Relaxed structures from a DFT study of Pt on Se's site in free-standing monolayer 2H-MoSe2

They can include metastable forms and reference structures, such as a clean host or a free molecule. Learned potentials proposed many of the starting structures, and made any amorphous part.

A slab (Mo36PtSe71, charge -1, net moment 1 μB), relaxed in HSE06:
108
Lattice="19.6876 0 0 -9.8438 17.05 0 0 0 19" pbc="T T F"
Se 3.324 1.89 7.8
Se 16.363 1.889 7.8
Se -1.65 4.749 7.829
Se 1.65 4.748 7.829
Se -8.209 16.103 7.827
Se 8.209 16.103 7.829
Se 0 1.925 7.85
Se 6.582 1.888 7.854
Se 9.844 1.89 7.866
Se 13.106 1.888 7.855
Se 4.929 4.737 7.861
Se 8.207 4.737 7.868
Se 11.481 4.737 7.868
Se 14.758 4.737 7.861
Se -3.286 7.582 7.864
Se 0 7.583 7.859
Se 3.286 7.582 7.865
Se 6.565 7.582 7.873
Se 9.844 7.582 7.877
Se 13.123 7.582 7.873
Se -4.924 10.421 7.874
Se -1.641 10.42 7.869
Se 1.642 10.42 7.87
Se 4.924 10.421 7.875
Se 8.204 10.424 7.876
Se 11.483 10.424 7.875
Se -6.562 13.262 7.865
Se -3.278 13.256 7.866
Se 0 13.256 7.869
Se 3.279 13.256 7.867
Se 6.562 13.262 7.866
Se 9.844 13.268 7.871
Se -4.915 16.096 7.858
Se -1.635 16.095 7.863
Se 1.636 16.095 7.863
Se 4.915 16.096 7.859
Mo 1.726 2.83 9.446
Mo 17.961 2.831 9.444
Mo 0.001 0.001 9.466
Mo 3.277 0.01 9.488
Mo 16.411 0.01 9.489
Mo 4.936 2.823 9.495
Mo 8.207 2.838 9.515
Mo 11.481 2.838 9.515
Mo 14.751 2.824 9.496
Mo -3.281 5.683 9.502
Mo 0 5.684 9.494
Mo 3.281 5.682 9.502
Mo 6.567 5.682 9.516
Mo 9.844 5.683 9.521
Mo 13.121 5.682 9.515
Mo -4.921 8.525 9.521
Mo -1.641 8.525 9.514
Mo 1.641 8.525 9.515
Mo 4.922 8.525 9.522
Mo 8.203 8.529 9.525
Mo 11.485 8.529 9.525
Mo -6.564 11.373 9.522
Mo -3.28 11.368 9.52
Mo 0 11.364 9.52
Mo 3.28 11.367 9.521
Mo 6.564 11.373 9.523
Mo 9.844 11.374 9.523
Mo -8.198 14.225 9.508
Mo -4.919 14.205 9.512
Mo -1.64 14.205 9.517
Mo 1.641 14.205 9.517
Mo 4.919 14.205 9.513
Mo 8.199 14.225 9.509
Mo -3.273 17.048 9.507
Mo 0 17.044 9.515
Mo 3.274 17.048 9.508
Se -1.629 4.686 11.127
Se 1.628 4.686 11.127
Se 4.917 4.722 11.148
Se 14.771 4.723 11.148
Se -4.931 16.11 11.146
Se 4.931 16.11 11.147
Se -8.221 16.156 11.14
Se 8.222 16.157 11.14
Pt 0.002 1.928 11.2
Se 3.274 1.885 11.152
Se 6.562 1.889 11.159
Se 9.844 1.889 11.165
Se 13.126 1.889 11.16
Se 16.415 1.886 11.153
Se 8.202 4.732 11.167
Se 11.486 4.732 11.167
Se -3.276 7.565 11.163
Se 0 7.564 11.156
Se 3.276 7.565 11.163
Se 6.56 7.574 11.17
Se 9.844 7.578 11.172
Se 13.128 7.574 11.169
Se -4.921 10.421 11.17
Se -1.64 10.414 11.168
Se 1.64 10.414 11.169
Se 4.922 10.421 11.17
Se 8.204 10.427 11.173
Se 11.484 10.427 11.173
Se -6.566 13.277 11.165
Se -3.282 13.263 11.167
Se 0 13.259 11.167
Se 3.282 13.263 11.168
Se 6.567 13.277 11.166
Se 9.845 13.284 11.159
Se -1.642 16.101 11.164
Se 1.642 16.101 11.165

A slab (Mo36PtSe71, charge -2, net moment 2 μB), relaxed in r2SCAN+rVV10:
108
Lattice="19.822 0 0 -9.911 17.1663 0 0 0 19" pbc="T T F"
Se 3.334 1.898 7.818
Se 16.491 1.898 7.818
Se -1.657 4.797 7.819
Se 1.659 4.799 7.818
Se -8.236 16.193 7.819
Se 8.237 16.192 7.817
Se 0.003 1.908 7.865
Se 6.621 1.901 7.86
Se 9.912 1.904 7.87
Se 13.204 1.901 7.86
Se 4.956 4.768 7.866
Se 8.261 4.767 7.871
Se 11.563 4.767 7.871
Se 14.867 4.768 7.865
Se -3.303 7.643 7.86
Se 0.001 7.646 7.858
Se 3.305 7.644 7.86
Se 6.607 7.631 7.871
Se 9.912 7.629 7.875
Se 13.216 7.631 7.871
Se -4.952 10.492 7.87
Se -1.649 10.499 7.865
Se 1.651 10.499 7.865
Se 4.953 10.492 7.87
Se 8.258 10.49 7.871
Se 11.565 10.49 7.871
Se -6.595 13.344 7.86
Se -3.295 13.349 7.865
Se 3.297 13.349 7.865
Se 6.596 13.344 7.86
Se 0.001 13.352 7.867
Se 9.912 13.352 7.865
Se -4.94 16.204 7.857
Se -1.644 16.207 7.865
Se 1.646 16.207 7.865
Se 4.942 16.204 7.858
Mo 4.964 2.843 9.507
Mo 14.861 2.843 9.507
Mo 1.73 2.906 9.457
Mo 8.261 2.857 9.525
Mo 11.563 2.857 9.525
Mo 18.097 2.902 9.457
Mo -3.291 5.737 9.507
Mo 0.002 5.734 9.502
Mo 3.292 5.738 9.507
Mo 6.607 5.721 9.521
Mo 9.912 5.72 9.528
Mo 13.217 5.721 9.521
Mo -4.952 8.586 9.524
Mo -1.65 8.595 9.517
Mo 1.651 8.596 9.518
Mo 4.954 8.586 9.525
Mo 8.258 8.584 9.528
Mo 11.565 8.584 9.528
Mo -6.603 11.445 9.524
Mo -3.297 11.447 9.524
Mo 0.001 11.448 9.524
Mo 3.299 11.448 9.525
Mo 6.605 11.445 9.525
Mo 9.912 11.446 9.521
Mo -8.24 14.308 9.507
Mo -4.944 14.3 9.517
Mo -1.648 14.304 9.524
Mo 1.65 14.304 9.524
Mo 4.945 14.3 9.517
Mo 8.241 14.308 9.507
Mo 9.91 17.08 9.456
Mo -6.596 17.161 9.501
Mo -3.293 17.159 9.517
Mo 0.001 17.16 9.524
Mo 3.295 17.159 9.517
Mo 6.599 17.161 9.501
Pt 0.004 1.907 11.101
Se 3.277 1.902 11.158
Se 6.604 1.9 11.175
Se 9.912 1.903 11.18
Se 13.221 1.901 11.174
Se 16.547 1.902 11.157
Se -1.632 4.746 11.156
Se 1.634 4.748 11.158
Se 4.94 4.759 11.158
Se 8.255 4.766 11.18
Se 11.569 4.766 11.18
Se 14.884 4.759 11.158
Se -3.294 7.628 11.174
Se 0.001 7.63 11.165
Se 3.296 7.629 11.175
Se 6.603 7.626 11.18
Se 9.912 7.63 11.183
Se 13.221 7.626 11.18
Se -4.951 10.492 11.18
Se -1.649 10.492 11.18
Se 1.651 10.492 11.18
Se 4.953 10.493 11.18
Se 8.26 10.497 11.18
Se 11.563 10.497 11.18
Se -6.603 13.36 11.174
Se -3.301 13.352 11.18
Se 0.001 13.352 11.181
Se 3.302 13.353 11.18
Se 6.605 13.36 11.174
Se 9.912 13.371 11.157
Se -8.269 16.24 11.156
Se -4.954 16.212 11.165
Se -1.65 16.21 11.18
Se 1.652 16.21 11.18
Se 4.956 16.213 11.165
Se 8.269 16.239 11.157

A slab (Mo36PtSe71, charge -2), relaxed in r2SCAN+rVV10:
108
Lattice="19.822 0 0 -9.911 17.1663 0 0 0 19" pbc="T T F"
Se 3.359 1.901 7.808
Se 16.459 1.898 7.804
Se -8.254 16.217 7.832
Se 8.251 16.215 7.83
Se -0.001 1.94 7.876
Se 6.632 1.898 7.861
Se 9.91 1.901 7.872
Se 13.186 1.897 7.86
Se -1.653 4.777 7.852
Se 1.656 4.778 7.851
Se 4.965 4.766 7.876
Se 8.264 4.77 7.88
Se 11.558 4.77 7.879
Se 14.858 4.765 7.876
Se -3.309 7.627 7.88
Se -0.001 7.637 7.868
Se 3.308 7.628 7.88
Se 6.611 7.637 7.885
Se 9.911 7.639 7.889
Se 13.211 7.636 7.885
Se -4.959 10.492 7.887
Se -1.655 10.489 7.881
Se 1.652 10.489 7.88
Se 4.957 10.493 7.886
Se 8.261 10.503 7.888
Se 11.56 10.503 7.889
Se -3.301 13.345 7.874
Se -0.002 13.342 7.876
Se 3.297 13.345 7.873
Se -6.604 13.358 7.877
Se 6.601 13.358 7.876
Se 9.91 13.369 7.884
Se -4.941 16.205 7.862
Se -1.646 16.201 7.87
Se 1.642 16.2 7.869
Se 4.937 16.204 7.861
Mo 3.316 0.016 9.505
Mo 16.503 0.015 9.503
Mo 4.98 2.829 9.511
Mo 14.84 2.825 9.51
Mo 18.047 2.845 9.464
Mo 1.768 2.851 9.466
Mo 8.267 2.854 9.531
Mo 11.553 2.854 9.531
Mo -3.301 5.714 9.525
Mo 0.003 5.74 9.52
Mo 3.302 5.716 9.525
Mo 6.613 5.723 9.531
Mo 9.911 5.724 9.537
Mo 13.21 5.722 9.531
Mo -1.646 8.582 9.532
Mo 1.645 8.583 9.532
Mo 4.958 8.584 9.539
Mo 8.258 8.594 9.543
Mo 11.563 8.594 9.544
Mo 14.863 8.583 9.539
Mo -3.303 11.448 9.537
Mo -0.001 11.44 9.535
Mo 3.301 11.448 9.536
Mo -6.61 11.455 9.54
Mo 6.607 11.455 9.539
Mo 9.91 11.465 9.541
Mo -8.252 14.331 9.525
Mo -4.944 14.307 9.527
Mo -1.652 14.297 9.531
Mo 1.648 14.297 9.53
Mo 4.941 14.306 9.526
Mo 8.249 14.33 9.524
Mo 9.906 17.145 9.479
Mo -3.292 17.162 9.521
Mo -0.001 17.16 9.528
Mo 3.288 17.162 9.521
Pt -0.005 1.943 11.129
Se -1.637 4.715 11.149
Se 3.303 1.895 11.182
Se 6.615 1.897 11.185
Se 9.91 1.898 11.188
Se 13.204 1.895 11.184
Se 16.516 1.891 11.183
Se 1.64 4.719 11.152
Se 4.955 4.746 11.167
Se 14.868 4.743 11.166
Se 8.258 4.765 11.188
Se 11.564 4.764 11.188
Se -3.298 7.616 11.186
Se -0.001 7.624 11.187
Se 3.297 7.618 11.186
Se 6.606 7.627 11.193
Se 9.911 7.634 11.195
Se 13.215 7.626 11.193
Se -4.956 10.493 11.193
Se -1.654 10.486 11.19
Se 1.652 10.486 11.19
Se 4.954 10.494 11.192
Se 8.26 10.507 11.196
Se 11.56 10.507 11.196
Se -0.002 13.347 11.188
Se -6.608 13.375 11.186
Se -3.303 13.353 11.191
Se 3.3 13.353 11.19
Se 6.605 13.375 11.185
Se 9.91 13.39 11.181
Se -4.956 16.218 11.17
Se -1.652 16.208 11.184
Se 1.649 16.207 11.184
Se 4.953 16.217 11.168
Se -8.269 16.277 11.168
Se 8.264 16.275 11.169

A slab (Mo36PtSe71), relaxed in HSE06:
108
Lattice="19.6876 0 0 -9.8438 17.05 0 0 0 19" pbc="T T F"
Se 0 1.895 7.798
Se 3.287 1.906 7.781
Se 6.566 1.897 7.822
Se 9.844 1.896 7.83
Se 13.122 1.897 7.821
Se 16.401 1.906 7.781
Se -1.653 4.735 7.782
Se 1.654 4.735 7.782
Se 4.925 4.739 7.823
Se 8.205 4.738 7.83
Se 11.483 4.738 7.83
Se 14.763 4.739 7.823
Se -3.285 7.58 7.822
Se 0 7.575 7.819
Se 3.285 7.58 7.822
Se 6.564 7.579 7.831
Se 9.844 7.579 7.835
Se 13.124 7.579 7.831
Se -4.924 10.42 7.832
Se -1.642 10.42 7.826
Se 1.642 10.42 7.825
Se 4.924 10.42 7.831
Se 8.204 10.42 7.832
Se 11.484 10.42 7.833
Se -6.564 13.259 7.824
Se -3.282 13.26 7.826
Se 0 13.261 7.828
Se 3.282 13.26 7.826
Se 6.564 13.259 7.824
Se 9.844 13.26 7.827
Se -8.211 16.093 7.784
Se -4.924 16.104 7.82
Se -1.64 16.103 7.825
Se 1.64 16.103 7.825
Se 4.924 16.104 7.82
Se 8.212 16.093 7.784
Mo 3.258 0.015 9.448
Mo 16.43 0.015 9.447
Mo 1.65 2.847 9.417
Mo 18.038 2.847 9.417
Mo 0 5.655 9.446
Mo 9.844 17.042 9.42
Mo 6.56 0.004 9.471
Mo 9.844 0 9.477
Mo 13.128 0.004 9.471
Mo 4.915 2.837 9.465
Mo 8.2 2.843 9.478
Mo 11.487 2.843 9.478
Mo 14.773 2.837 9.465
Mo -3.273 5.68 9.465
Mo 3.274 5.68 9.465
Mo 6.562 5.683 9.478
Mo 9.844 5.683 9.482
Mo 13.126 5.683 9.478
Mo -4.92 8.523 9.48
Mo -1.642 8.52 9.471
Mo 1.643 8.52 9.471
Mo 4.92 8.523 9.479
Mo 8.202 8.527 9.483
Mo 11.486 8.527 9.484
Mo -6.564 11.37 9.481
Mo -3.281 11.367 9.478
Mo 0 11.364 9.476
Mo 3.281 11.367 9.478
Mo 6.565 11.37 9.481
Mo 9.844 11.369 9.481
Mo -8.203 14.218 9.468
Mo -4.927 14.21 9.473
Mo -1.643 14.21 9.476
Mo 1.643 14.21 9.476
Mo 4.927 14.209 9.472
Mo 8.203 14.219 9.468
Se 3.234 1.896 11.098
Se 6.551 1.895 11.123
Se 9.844 1.894 11.127
Se 13.137 1.895 11.123
Se 16.454 1.895 11.098
Se -1.617 4.693 11.097
Se 1.618 4.693 11.097
Se 4.914 4.732 11.118
Se 8.201 4.735 11.13
Se 11.487 4.735 11.13
Se 14.774 4.732 11.118
Se -3.275 7.567 11.123
Se 0 7.553 11.106
Se 3.275 7.567 11.123
Se 6.56 7.576 11.131
Se 9.844 7.578 11.133
Se 13.128 7.576 11.131
Se -4.921 10.42 11.129
Se -1.639 10.414 11.125
Se 1.64 10.413 11.125
Se 4.921 10.42 11.128
Se 8.203 10.423 11.133
Se 11.485 10.423 11.133
Se -6.568 13.273 11.125
Se -3.285 13.265 11.126
Se 0 13.261 11.125
Se 3.286 13.265 11.125
Se 6.568 13.273 11.125
Se 9.844 13.272 11.121
Se -8.228 16.146 11.099
Se -4.942 16.116 11.108
Se -1.646 16.105 11.125
Se 1.646 16.105 11.125
Se 4.942 16.116 11.107
Se 8.228 16.146 11.099
Pt 0 1.898 11.219

A slab (Mo36PtSe71, charge -1, net moment 1 μB), relaxed in HSE06:
108
Lattice="19.6876 0 0 -9.8438 17.05 0 0 0 19" pbc="T T F"
Se 3.323 1.89 7.801
Se 16.362 1.888 7.8
Se -1.65 4.748 7.828
Se 1.651 4.746 7.83
Se -8.209 16.103 7.828
Se 8.208 16.102 7.829
Se -0.002 1.923 7.854
Se 6.581 1.888 7.854
Se 9.844 1.891 7.865
Se 13.106 1.888 7.853
Se 4.927 4.736 7.862
Se 8.206 4.737 7.867
Se 11.481 4.737 7.867
Se 14.759 4.737 7.86
Se -3.285 7.582 7.862
Se 0.001 7.582 7.858
Se 3.285 7.581 7.864
Se 6.564 7.581 7.873
Se 9.844 7.582 7.875
Se 13.123 7.582 7.872
Se -4.923 10.422 7.873
Se -1.641 10.42 7.867
Se 1.642 10.42 7.868
Se 4.924 10.421 7.874
Se 8.205 10.424 7.875
Se 11.484 10.425 7.874
Se -6.561 13.262 7.865
Se -3.278 13.257 7.865
Se 0 13.256 7.868
Se 3.279 13.256 7.866
Se 6.563 13.261 7.866
Se 9.844 13.268 7.871
Se -4.915 16.097 7.858
Se -1.636 16.096 7.861
Se 1.636 16.095 7.862
Se 4.915 16.096 7.858
Mo 1.726 2.83 9.448
Mo 17.959 2.832 9.445
Mo 3.277 0.01 9.489
Mo 13.117 -0.001 9.507
Mo 16.41 0.009 9.489
Mo 4.935 2.823 9.496
Mo 8.206 2.838 9.514
Mo 11.481 2.839 9.513
Mo 14.751 2.824 9.495
Mo -3.281 5.683 9.501
Mo 0 5.683 9.494
Mo 3.281 5.682 9.503
Mo 6.566 5.681 9.515
Mo 9.844 5.683 9.519
Mo 13.121 5.682 9.514
Mo -4.921 8.526 9.519
Mo -1.641 8.525 9.513
Mo 1.641 8.525 9.514
Mo 4.921 8.525 9.521
Mo 8.203 8.529 9.524
Mo 11.485 8.529 9.523
Mo -6.563 11.374 9.521
Mo -3.279 11.368 9.519
Mo 0 11.364 9.518
Mo 3.28 11.367 9.52
Mo 6.565 11.373 9.522
Mo 9.844 11.374 9.522
Mo -8.197 14.224 9.508
Mo -4.918 14.206 9.511
Mo -1.64 14.205 9.515
Mo 1.64 14.205 9.516
Mo 4.919 14.205 9.512
Mo 8.199 14.224 9.509
Mo -9.843 17.048 9.467
Mo -3.273 17.048 9.507
Mo 0 17.044 9.514
Se -1.629 4.686 11.127
Se 1.627 4.686 11.129
Se 4.917 4.722 11.149
Se 14.771 4.723 11.147
Se -4.93 16.109 11.146
Se 4.93 16.109 11.147
Se -8.221 16.155 11.141
Se 8.221 16.155 11.141
Pt -0.001 1.927 11.2
Se 3.273 1.885 11.154
Se 6.562 1.889 11.159
Se 9.844 1.89 11.163
Se 13.125 1.89 11.159
Se 16.413 1.886 11.152
Se 8.202 4.732 11.166
Se 11.486 4.733 11.166
Se -3.276 7.566 11.162
Se 0 7.564 11.155
Se 3.276 7.566 11.163
Se 6.56 7.573 11.169
Se 9.844 7.578 11.17
Se 13.128 7.574 11.168
Se -4.921 10.421 11.168
Se -1.64 10.414 11.167
Se 1.64 10.415 11.167
Se 4.922 10.421 11.169
Se 8.204 10.426 11.172
Se 11.485 10.427 11.172
Se -6.565 13.277 11.164
Se -3.282 13.263 11.166
Se 0 13.259 11.166
Se 3.282 13.263 11.167
Se 6.566 13.276 11.165
Se 9.845 13.283 11.159
Se -1.642 16.101 11.163
Se 1.642 16.101 11.163

A slab (Mo36PtSe71, charge +1, net moment 1 μB), relaxed in rev-vdW-DF2:
108
Lattice="19.8217 0 0 -9.9108 17.1661 0 0 0 19" pbc="T T F"
Se 0 1.907 7.814
Se 3.31 1.919 7.786
Se 6.611 1.91 7.825
Se 9.91 1.908 7.832
Se 13.213 1.912 7.828
Se 16.516 1.917 7.792
Se -1.663 4.772 7.783
Se 1.665 4.768 7.786
Se 4.956 4.768 7.827
Se 8.26 4.77 7.833
Se 11.562 4.767 7.833
Se 14.863 4.768 7.826
Se -3.307 7.63 7.824
Se -0.001 7.626 7.823
Se 3.308 7.632 7.825
Se 6.609 7.629 7.833
Se 9.909 7.628 7.833
Se 13.212 7.631 7.831
Se -4.957 10.489 7.829
Se -1.652 10.492 7.828
Se 1.655 10.49 7.83
Se 4.955 10.489 7.832
Se 8.258 10.49 7.833
Se 11.563 10.488 7.831
Se -6.608 13.348 7.825
Se 6.61 13.348 7.828
Se 9.909 13.348 7.825
Se -3.302 13.351 7.828
Se 0.001 13.352 7.831
Se 3.306 13.354 7.832
Se -8.261 16.201 7.783
Se -4.958 16.213 7.823
Se -1.651 16.216 7.83
Se 1.655 16.214 7.832
Se 4.957 16.214 7.827
Se 8.265 16.206 7.791
Mo 3.281 0.013 9.477
Mo 6.602 0.004 9.499
Mo 9.913 0.001 9.506
Mo 13.221 0.008 9.503
Mo 16.537 0.011 9.484
Mo 1.672 2.874 9.451
Mo 4.949 2.854 9.493
Mo 8.257 2.861 9.506
Mo 11.563 2.859 9.506
Mo 14.875 2.857 9.495
Mo 18.151 2.885 9.454
Mo -3.298 5.717 9.492
Mo 0 5.695 9.477
Mo 3.295 5.72 9.492
Mo 6.605 5.721 9.505
Mo 9.912 5.722 9.508
Mo 13.215 5.723 9.504
Mo -4.954 8.581 9.503
Mo -1.653 8.58 9.498
Mo 1.653 8.577 9.498
Mo 4.955 8.581 9.506
Mo 8.259 8.584 9.508
Mo 11.56 8.581 9.507
Mo -6.608 11.446 9.503
Mo -3.306 11.443 9.503
Mo 0.002 11.442 9.503
Mo 3.306 11.446 9.506
Mo 6.606 11.445 9.506
Mo 9.912 11.444 9.504
Mo -8.262 14.312 9.492
Mo -4.959 14.306 9.498
Mo -1.652 14.308 9.503
Mo 1.653 14.306 9.505
Mo 4.965 14.307 9.503
Mo 8.261 14.315 9.496
Mo 9.921 17.137 9.454
Pt -0.012 1.9 11.217
Se 3.26 1.909 11.155
Se 6.596 1.908 11.174
Se 9.909 1.907 11.18
Se 13.226 1.912 11.177
Se 16.563 1.911 11.159
Se -1.633 4.741 11.159
Se 1.631 4.731 11.155
Se 4.946 4.763 11.168
Se 8.256 4.768 11.18
Se 11.565 4.767 11.18
Se 14.871 4.766 11.17
Se -3.298 7.619 11.172
Se -0.001 7.608 11.16
Se 3.298 7.62 11.174
Se 6.606 7.627 11.18
Se 9.909 7.628 11.183
Se 13.216 7.63 11.179
Se -4.956 10.49 11.178
Se -1.651 10.487 11.174
Se 1.653 10.484 11.175
Se 4.954 10.489 11.18
Se 8.259 10.493 11.18
Se 11.564 10.491 11.179
Se -6.614 13.361 11.172
Se -3.307 13.354 11.174
Se -0.001 13.351 11.177
Se 3.309 13.356 11.178
Se 6.617 13.359 11.176
Se 9.912 13.356 11.171
Se -8.274 16.243 11.159
Se -4.975 16.222 11.16
Se -1.657 16.217 11.176
Se 1.658 16.215 11.178
Se 4.972 16.222 11.167
Se 8.284 16.249 11.159

A slab (Mo36PtSe71), relaxed in rev-vdW-DF2:
108
Lattice="19.8217 0 0 -9.9108 17.1661 0 0 0 19" pbc="T T F"
Se 0.001 1.908 7.792
Se 3.31 1.919 7.777
Se 6.61 1.91 7.819
Se 9.91 1.908 7.827
Se 13.211 1.909 7.817
Se 16.513 1.919 7.776
Se -1.665 4.769 7.776
Se 1.664 4.769 7.777
Se 4.957 4.77 7.82
Se 8.26 4.769 7.827
Se 11.561 4.769 7.826
Se 14.864 4.77 7.819
Se -3.307 7.632 7.818
Se 0 7.628 7.817
Se 3.307 7.631 7.819
Se 6.608 7.63 7.827
Se 9.911 7.629 7.83
Se 13.213 7.63 7.827
Se -4.956 10.49 7.827
Se -1.653 10.491 7.823
Se 1.653 10.491 7.823
Se 4.956 10.49 7.827
Se 8.259 10.489 7.827
Se 11.563 10.489 7.827
Se -6.607 13.347 7.819
Se 6.608 13.347 7.818
Se 9.911 13.349 7.82
Se -3.304 13.351 7.823
Se 0 13.351 7.825
Se 3.304 13.351 7.822
Se -8.265 16.202 7.778
Se -4.958 16.214 7.817
Se -1.652 16.213 7.823
Se 1.651 16.213 7.822
Se 4.958 16.213 7.816
Se 8.267 16.201 7.777
Mo 1.664 2.869 9.437
Mo 18.158 2.869 9.436
Mo 9.911 17.153 9.437
Mo 3.28 0.014 9.468
Mo 6.604 0.004 9.491
Mo 9.911 -0.001 9.497
Mo 13.218 0.004 9.49
Mo 16.543 0.014 9.466
Mo 4.949 2.856 9.485
Mo 8.256 2.861 9.499
Mo 11.566 2.861 9.497
Mo 14.874 2.856 9.483
Mo -3.296 5.72 9.483
Mo -0.001 5.695 9.467
Mo 3.295 5.719 9.485
Mo 6.606 5.722 9.498
Mo 9.911 5.721 9.501
Mo 13.215 5.721 9.496
Mo -4.954 8.581 9.498
Mo -1.654 8.578 9.491
Mo 1.654 8.579 9.491
Mo 4.954 8.581 9.499
Mo 8.258 8.583 9.502
Mo 11.563 8.583 9.501
Mo -6.609 11.447 9.499
Mo -3.303 11.444 9.497
Mo 0 11.442 9.496
Mo 3.304 11.445 9.497
Mo 6.609 11.447 9.498
Mo 9.911 11.445 9.498
Mo -8.258 14.314 9.485
Mo -4.961 14.306 9.492
Mo -1.654 14.306 9.496
Mo 1.654 14.307 9.495
Mo 4.961 14.306 9.49
Mo 8.258 14.314 9.484
Se 3.257 1.909 11.142
Se 16.566 1.909 11.14
Se -1.63 4.728 11.141
Se 1.628 4.727 11.141
Se 0 7.606 11.149
Se 4.977 16.224 11.148
Se -8.284 16.254 11.141
Se 8.284 16.253 11.141
Pt 0.001 1.909 11.224
Se 6.595 1.908 11.166
Se 9.911 1.906 11.169
Se 13.227 1.908 11.164
Se 4.946 4.764 11.16
Se 8.256 4.767 11.172
Se 11.566 4.766 11.171
Se 14.875 4.763 11.159
Se -3.298 7.618 11.165
Se 3.297 7.619 11.165
Se 6.604 7.628 11.173
Se 9.911 7.629 11.173
Se 13.217 7.627 11.172
Se -4.955 10.49 11.17
Se -1.651 10.484 11.167
Se 1.651 10.485 11.167
Se 4.955 10.491 11.17
Se 8.259 10.494 11.172
Se 11.562 10.493 11.172
Se -6.614 13.362 11.166
Se -3.308 13.355 11.167
Se 0 13.352 11.166
Se 3.309 13.356 11.166
Se 6.614 13.362 11.165
Se 9.911 13.362 11.16
Se -4.976 16.225 11.15
Se -1.657 16.215 11.167
Se 1.658 16.215 11.166

A slab (Mo36PtSe71, charge -1, net moment 1 μB), relaxed in rev-vdW-DF2:
108
Lattice="19.8217 0 0 -9.9108 17.1661 0 0 0 19" pbc="T T F"
Se 0 1.927 7.837
Se 3.338 1.907 7.792
Se 6.623 1.902 7.841
Se 13.198 1.903 7.841
Se 16.483 1.906 7.793
Se -1.661 4.775 7.814
Se 1.661 4.773 7.816
Se 4.961 4.769 7.848
Se 14.86 4.77 7.847
Se 0 7.63 7.846
Se -8.261 16.211 7.813
Se -4.948 16.208 7.844
Se -1.647 16.206 7.849
Se 1.648 16.206 7.849
Se 4.949 16.208 7.844
Se 8.262 16.212 7.814
Se 9.911 1.904 7.852
Se 8.262 4.769 7.855
Se 11.559 4.77 7.855
Se -3.308 7.632 7.85
Se 3.308 7.631 7.851
Se 6.609 7.634 7.86
Se 9.91 7.635 7.863
Se 13.212 7.634 7.859
Se -4.957 10.493 7.86
Se -1.652 10.49 7.855
Se 1.653 10.49 7.855
Se 4.957 10.492 7.861
Se 8.26 10.497 7.863
Se 11.561 10.497 7.862
Se -3.301 13.348 7.852
Se 0 13.346 7.855
Se 3.301 13.347 7.853
Se -6.605 13.353 7.852
Se 6.606 13.354 7.853
Se 9.911 13.36 7.857
Mo 3.3 0.014 9.498
Mo 6.614 -0.001 9.517
Mo 13.208 -0.001 9.517
Mo 16.521 0.014 9.499
Mo 4.966 2.843 9.505
Mo 14.855 2.845 9.505
Mo 1.723 2.854 9.459
Mo 8.262 2.858 9.524
Mo 11.56 2.858 9.524
Mo 18.098 2.857 9.458
Mo -3.301 5.719 9.511
Mo 0 5.713 9.504
Mo 3.3 5.718 9.513
Mo 6.61 5.721 9.524
Mo 9.911 5.723 9.53
Mo 13.211 5.722 9.524
Mo -4.955 8.583 9.529
Mo -1.651 8.581 9.522
Mo 1.65 8.581 9.523
Mo 4.954 8.583 9.53
Mo 8.258 8.589 9.534
Mo 11.563 8.589 9.534
Mo -3.301 11.446 9.528
Mo 0 11.44 9.527
Mo 3.302 11.446 9.529
Mo -6.608 11.451 9.531
Mo 6.608 11.451 9.532
Mo 9.911 11.455 9.532
Mo -8.252 14.322 9.517
Mo -4.95 14.305 9.521
Mo -1.651 14.302 9.525
Mo 1.652 14.302 9.525
Mo 4.951 14.305 9.522
Mo 8.254 14.322 9.518
Mo 0 17.162 9.524
Mo 9.913 17.157 9.477
Pt 0.001 1.924 11.208
Se 3.285 1.901 11.183
Se 6.604 1.902 11.192
Se 9.911 1.903 11.196
Se 13.218 1.903 11.191
Se 16.537 1.903 11.182
Se -1.638 4.718 11.162
Se 1.636 4.717 11.163
Se 4.95 4.754 11.181
Se 8.257 4.765 11.198
Se 11.565 4.765 11.198
Se 14.872 4.755 11.18
Se -3.297 7.617 11.194
Se 0 7.612 11.186
Se 3.296 7.616 11.195
Se 6.605 7.626 11.201
Se 9.911 7.631 11.203
Se 13.217 7.627 11.2
Se -4.954 10.492 11.2
Se -1.651 10.484 11.198
Se 1.651 10.484 11.199
Se 4.954 10.492 11.201
Se 8.259 10.5 11.204
Se 11.562 10.5 11.204
Se 0 13.349 11.197
Se -6.609 13.369 11.196
Se -3.304 13.354 11.199
Se 3.304 13.354 11.199
Se 6.61 13.369 11.196
Se 9.911 13.376 11.191
Se -4.964 16.221 11.178
Se -1.653 16.211 11.195
Se 1.654 16.211 11.195
Se 4.964 16.221 11.179
Se -8.273 16.264 11.176
Se 8.274 16.265 11.176
